Relaxed structures: Pt(001) on VN(110) (rock salt structure)

The metal film is strained to fit the substrate, and the learned potential PET-MAD placed it. DFT then relaxed the substrate's upper half and the film's two nearest planes, with the rest of the film rigid.

The interface (36 N, 36 Pt and 36 V atoms), relaxed in r2SCAN+rVV10:
108
Lattice="-8.682 0 0 -2.894 -8.1855 0 0 0 26.2108" pbc="T T F"
N -10.124 -8.184 5.5
N -7.23 -8.184 5.5
N -4.336 -8.184 5.5
N -10.124 -4.091 5.5
N -7.23 -4.091 5.5
N -4.336 -4.091 5.5
V -10.125 -6.138 5.753
V -7.231 -6.138 5.753
V -4.337 -6.138 5.753
V -7.231 -2.046 5.753
V -4.337 -2.046 5.753
V -1.443 -2.046 5.753
V -8.674 -4.096 6.801
V -5.78 -4.096 6.801
V -2.886 -4.096 6.801
V -8.674 -0.004 6.801
V -5.78 -0.004 6.801
V -2.886 -0.004 6.801
N -8.679 -6.143 6.971
N -5.785 -6.143 6.971
N -2.891 -6.143 6.971
N -8.679 -2.05 6.971
N -5.785 -2.05 6.971
N -2.891 -2.05 6.971
V -10.129 -6.139 8.432
V -7.235 -6.139 8.432
V -4.341 -6.139 8.432
N -7.235 -4.093 8.432
N -4.341 -4.093 8.432
N -1.447 -4.093 8.432
V -7.235 -2.046 8.432
V -4.341 -2.046 8.432
V -1.447 -2.046 8.432
N -7.235 0 8.432
N -4.341 0 8.432
N -1.447 0 8.432
V -5.788 -8.026 9.777
V -5.783 -4.134 9.817
V -5.771 -0.13 9.809
V -2.905 -8.181 9.861
N -8.648 -6.18 9.868
N -5.765 -6.096 9.907
N -2.877 -6.11 9.852
V -8.672 -4.137 9.856
V -2.908 -4.016 9.91
N -8.711 -2.058 9.866
N -5.831 -2.107 9.882
N -2.914 -1.981 9.857
N -7.242 -8.17 11.284
N -7.241 -4.131 11.328
N -1.474 -0.05 11.303
N -7.239 -0.021 11.286
V -4.269 -6.205 11.42
V -10.034 -6.098 11.351
N -4.339 -4.112 11.371
N -1.459 -4.093 11.353
V -7.425 -2.116 11.408
V -1.625 -2.104 11.449
V -4.312 -2.023 11.365
V -7.238 -6.151 11.524
V -2.895 -8.072 12.547
V -5.815 -0.178 12.536
V -5.804 -8.1 12.574
V -5.828 -3.947 12.646
N -8.645 -6.211 12.739
V -2.893 -4.301 12.709
V -8.699 -3.919 12.662
N -5.892 -2.052 12.732
N -2.775 -6.191 12.787
N -5.681 -6.135 12.756
N -8.823 -1.986 12.793
N -3.04 -2.045 12.768
Pt -8.363 -7.087 14.661
Pt -4.964 -5.38 14.659
Pt -3.735 -2.736 14.661
Pt -0.379 -1.058 14.709
Pt -2.386 -6.389 14.797
Pt -7.427 -4.411 14.833
Pt -6.341 -1.773 14.751
Pt -9.987 -3.764 14.892
Pt -2.928 -0.012 14.957
Pt -3.139 -4.599 16.745
Pt -5.608 -3.596 16.729
Pt -4.709 -0.9 16.75
Pt -7.261 -0.01 16.689
Pt -4.042 -7.306 16.755
Pt -6.628 -6.336 16.751
Pt -9.214 -5.52 16.783
Pt -8.193 -2.689 16.777
Pt -2.108 -1.861 16.781
Pt -8.391 -7.291 18.665
Pt -2.282 -6.382 18.665
Pt -4.854 -5.472 18.665
Pt -7.426 -4.563 18.665
Pt -1.317 -3.653 18.665
Pt -3.889 -2.744 18.665
Pt -6.462 -1.834 18.665
Pt -0.352 -0.925 18.665
Pt -2.925 -0.015 18.665
Pt -4.05 -7.291 20.628
Pt -6.623 -6.382 20.628
Pt -9.195 -5.472 20.628
Pt -3.086 -4.563 20.628
Pt -5.658 -3.653 20.628
Pt -8.23 -2.744 20.628
Pt -2.121 -1.834 20.628
Pt -4.693 -0.925 20.628
Pt -7.266 -0.015 20.628

The substrate's slab alone (36 N and 36 V atoms), relaxed in r2SCAN+rVV10:
72
Lattice="-8.682 0 0 -2.894 -8.1855 0 0 0 26.2108" pbc="T T F"
N -10.124 -8.184 5.5
N -7.23 -8.184 5.5
N -4.336 -8.184 5.5
N -10.124 -4.091 5.5
N -7.23 -4.091 5.5
N -4.336 -4.091 5.5
V -10.125 -6.138 5.753
V -7.231 -6.138 5.753
V -4.337 -6.138 5.753
V -7.231 -2.046 5.753
V -4.337 -2.046 5.753
V -1.443 -2.046 5.753
V -8.674 -4.096 6.801
V -5.78 -4.096 6.801
V -2.886 -4.096 6.801
V -8.674 -0.004 6.801
V -5.78 -0.004 6.801
V -2.886 -0.004 6.801
N -8.679 -6.143 6.971
N -5.785 -6.143 6.971
N -2.891 -6.143 6.971
N -8.679 -2.05 6.971
N -5.785 -2.05 6.971
N -2.891 -2.05 6.971
V -10.129 -6.139 8.432
V -7.235 -6.139 8.432
V -4.341 -6.139 8.432
N -7.235 -4.093 8.432
N -4.341 -4.093 8.432
N -1.447 -4.093 8.432
V -7.235 -2.046 8.432
V -4.341 -2.046 8.432
V -1.447 -2.046 8.432
N -7.235 0 8.432
N -4.341 0 8.432
N -1.447 0 8.432
V -8.649 -8.179 9.833
V -5.793 -8.06 9.793
V -5.793 -4.27 9.786
V -2.864 -4.084 9.832
V -8.685 -3.967 9.794
V -8.686 -0.17 9.789
N -5.782 -6.158 9.905
N -2.908 -6.187 9.863
N -8.683 -6.099 9.901
N -8.677 -2.063 9.904
N -5.802 -2.097 9.863
N -2.895 -2.007 9.901
N -7.275 -8.138 11.326
N -7.245 -4.123 11.31
N -4.344 -4.092 11.297
N -1.488 -4.045 11.325
N -7.238 -0.001 11.296
N -1.457 -0.029 11.31
V -10.264 -6.112 11.416
V -7.142 -2.071 11.449
V -4.475 -2.018 11.418
V -4.245 -6.162 11.451
V -7.401 -6.105 11.645
V -1.611 -2.009 11.645
V -5.839 -8.013 12.52
V -5.772 -4.134 12.526
V -8.735 -3.923 12.518
V -8.665 -0.042 12.528
V -2.935 -4.455 12.59
V -5.831 -0.359 12.589
N -8.759 -6.1 12.754
N -5.802 -6.12 12.804
N -8.698 -2.029 12.803
N -2.971 -2.007 12.755
N -2.901 -6.327 12.944
N -5.797 -2.233 12.942

The substrate's slab alone (36 N and 36 V atoms), relaxed in r2SCAN+rVV10:
72
Lattice="-8.682 0 0 -2.894 -8.1855 0 0 0 26.2108" pbc="T T F"
N -10.124 -8.184 5.5
N -7.23 -8.184 5.5
N -4.336 -8.184 5.5
N -10.124 -4.091 5.5
N -7.23 -4.091 5.5
N -4.336 -4.091 5.5
V -10.125 -6.138 5.753
V -7.231 -6.138 5.753
V -4.337 -6.138 5.753
V -7.231 -2.046 5.753
V -4.337 -2.046 5.753
V -1.443 -2.046 5.753
V -8.674 -4.096 6.801
V -5.78 -4.096 6.801
V -2.886 -4.096 6.801
V -8.674 -0.004 6.801
V -5.78 -0.004 6.801
V -2.886 -0.004 6.801
N -8.679 -6.143 6.971
N -5.785 -6.143 6.971
N -2.891 -6.143 6.971
N -8.679 -2.05 6.971
N -5.785 -2.05 6.971
N -2.891 -2.05 6.971
V -10.129 -6.139 8.432
V -7.235 -6.139 8.432
V -4.341 -6.139 8.432
N -7.235 -4.093 8.432
N -4.341 -4.093 8.432
N -1.447 -4.093 8.432
V -7.235 -2.046 8.432
V -4.341 -2.046 8.432
V -1.447 -2.046 8.432
N -7.235 0 8.432
N -4.341 0 8.432
N -1.447 0 8.432
V -8.681 -4.099 9.809
V -5.787 -4.099 9.809
V -2.893 -4.099 9.809
V -8.681 -0.007 9.809
V -5.787 -0.007 9.809
V -2.893 -0.007 9.809
N -8.683 -6.144 9.898
N -5.789 -6.144 9.898
N -2.895 -6.144 9.898
N -8.683 -2.051 9.898
N -5.789 -2.051 9.898
N -2.895 -2.051 9.898
N -7.237 -4.097 11.313
N -4.343 -4.097 11.313
N -1.449 -4.097 11.313
N -7.237 -0.004 11.313
N -4.343 -0.004 11.313
N -1.449 -0.004 11.313
V -10.133 -6.143 11.51
V -7.239 -6.143 11.51
V -4.345 -6.143 11.51
V -7.239 -2.05 11.511
V -4.345 -2.05 11.511
V -1.451 -2.05 11.511
V -8.685 -4.096 12.537
V -5.791 -4.096 12.537
V -2.897 -4.096 12.537
V -5.791 -0.003 12.537
V -2.897 -0.003 12.537
V -0.003 -0.003 12.537
N -8.685 -6.142 12.807
N -5.791 -6.142 12.807
N -2.897 -6.142 12.807
N -8.685 -2.049 12.807
N -5.791 -2.049 12.807
N -2.897 -2.049 12.807

The strained film alone (36 Pt atoms), relaxed in r2SCAN+rVV10:
36
Lattice="-8.682 0 0 -2.894 -8.1855 0 0 0 26.2108" pbc="T T F"
Pt -8.221 -7.303 15.222
Pt -10.793 -6.394 15.222
Pt -4.684 -5.484 15.222
Pt -7.256 -4.575 15.222
Pt -9.829 -3.665 15.222
Pt -3.719 -2.756 15.222
Pt -6.292 -1.846 15.222
Pt -8.864 -0.937 15.222
Pt -2.754 -0.027 15.222
Pt -3.878 -7.302 17.089
Pt -6.45 -6.392 17.089
Pt -9.023 -5.483 17.089
Pt -2.913 -4.573 17.089
Pt -5.486 -3.664 17.089
Pt -8.058 -2.754 17.089
Pt -1.949 -1.845 17.089
Pt -4.521 -0.935 17.089
Pt -7.094 -0.026 17.089
Pt -8.217 -7.298 18.973
Pt -10.789 -6.389 18.973
Pt -4.679 -5.479 18.973
Pt -7.252 -4.57 18.973
Pt -9.824 -3.66 18.973
Pt -3.715 -2.751 18.973
Pt -6.287 -1.841 18.973
Pt -8.86 -0.932 18.973
Pt -2.75 -0.022 18.973
Pt -3.876 -7.298 20.936
Pt -6.448 -6.389 20.936
Pt -9.02 -5.479 20.936
Pt -2.911 -4.57 20.936
Pt -5.483 -3.66 20.936
Pt -8.056 -2.751 20.936
Pt -1.946 -1.841 20.936
Pt -4.519 -0.932 20.936
Pt -7.091 -0.022 20.936
